Relaxed structures: Sn(100) on N-ended MoN(11−20) (δ-MoN structure)

The metal film is strained to fit the substrate, and the learned potential PET-MAD placed it. DFT then relaxed the substrate's upper half and the film's two nearest planes, with the rest of the film rigid.

The strained film alone (24 Sn atoms), relaxed in r2SCAN+rVV10:
24
Lattice="0 -5.6299 0 9.9133 0 0 0 0 30.4028" pbc="T T F"
Sn 1.056 -4.231 15.926
Sn 4.379 -4.239 15.897
Sn 5.657 -1.425 15.898
Sn 8.984 -1.415 15.929
Sn 7.696 -4.231 15.96
Sn 2.343 -1.417 15.967
Sn 3.978 -4.239 18.828
Sn 6.079 -1.425 18.828
Sn 0.668 -4.242 18.852
Sn 7.244 -4.24 18.886
Sn 2.815 -1.424 18.889
Sn 9.386 -1.427 18.853
Sn 1.315 -4.244 21.801
Sn 4.619 -4.244 21.801
Sn 7.924 -4.244 21.801
Sn 2.141 -1.429 21.801
Sn 5.446 -1.429 21.801
Sn 8.75 -1.429 21.801
Sn 0.489 -4.244 24.734
Sn 3.793 -4.244 24.734
Sn 7.098 -4.244 24.734
Sn 2.967 -1.429 24.734
Sn 6.272 -1.429 24.734
Sn 9.576 -1.429 24.734

The substrate's slab alone (24 Mo and 24 N atoms), relaxed in r2SCAN+rVV10:
48
Lattice="0 -5.6299 0 9.9133 0 0 0 0 30.4028" pbc="T T F"
N 1.543 -4.289 5.5
N 6.487 -4.289 5.532
N 3.425 -1.473 5.532
N 8.369 -1.473 5.5
Mo 0.164 -2.909 5.664
Mo 5.072 -2.859 5.676
Mo 9.75 -0.094 5.665
Mo 4.842 -0.044 5.676
Mo 2.514 -5.617 6.649
Mo 7.398 -2.8 6.65
N 4.072 -4.188 6.888
N 9.051 -4.133 6.86
Mo 2.448 -2.816 6.882
N 5.84 -1.372 6.889
N 0.861 -1.318 6.861
Mo 7.464 -0.001 6.88
Mo 9.777 -5.621 8.288
N 1.652 -4.354 8.288
N 6.608 -4.176 8.288
Mo 0.136 -2.806 8.288
Mo 4.957 -2.835 8.288
N 8.261 -1.539 8.288
N 3.305 -1.361 8.288
Mo 4.957 -0.02 8.288
Mo 7.503 -5.621 9.601
Mo 2.41 -2.806 9.601
N 4.139 -4.174 9.745
N 5.774 -1.36 9.745
Mo 2.595 -5.625 9.761
N 9.151 -4.188 9.775
Mo 7.318 -2.81 9.761
N 0.763 -1.372 9.776
N 6.638 -4.321 11.148
N 3.276 -1.507 11.148
Mo 0.042 -5.607 11.199
Mo 4.801 -5.565 11.221
Mo 5.114 -2.75 11.223
Mo 9.873 -2.796 11.199
N 0.992 -4.233 12.443
N 8.924 -1.418 12.44
N 3.951 -4.157 12.51
Mo 2.442 -2.831 12.482
Mo 7.405 -2.824 12.496
N 5.964 -1.343 12.51
Mo 2.511 -0.008 12.497
Mo 7.473 -0.017 12.481
N 7.582 -4.263 13.7
N 2.334 -1.447 13.701

The strained film alone (24 Sn atoms), relaxed in r2SCAN+rVV10:
24
Lattice="0 -5.6299 0 9.9133 0 0 0 0 30.4028" pbc="T T F"
Sn 1.57 -3.045 15.619
Sn 4.874 -3.045 15.619
Sn 8.178 -3.045 15.619
Sn 2.909 -0.23 15.618
Sn 6.213 -0.23 15.618
Sn 9.518 -0.23 15.618
Sn 1.193 -3.045 18.54
Sn 4.497 -3.045 18.54
Sn 7.802 -3.045 18.54
Sn 3.264 -0.229 18.541
Sn 6.568 -0.229 18.541
Sn 9.873 -0.229 18.541
Sn 1.816 -3.046 21.49
Sn 5.12 -3.046 21.49
Sn 8.425 -3.046 21.49
Sn 2.642 -0.231 21.49
Sn 5.947 -0.231 21.49
Sn 9.251 -0.231 21.49
Sn 0.99 -3.046 24.424
Sn 4.294 -3.046 24.424
Sn 7.599 -3.046 24.424
Sn 0.164 -0.231 24.424
Sn 3.468 -0.231 24.424
Sn 6.773 -0.231 24.424
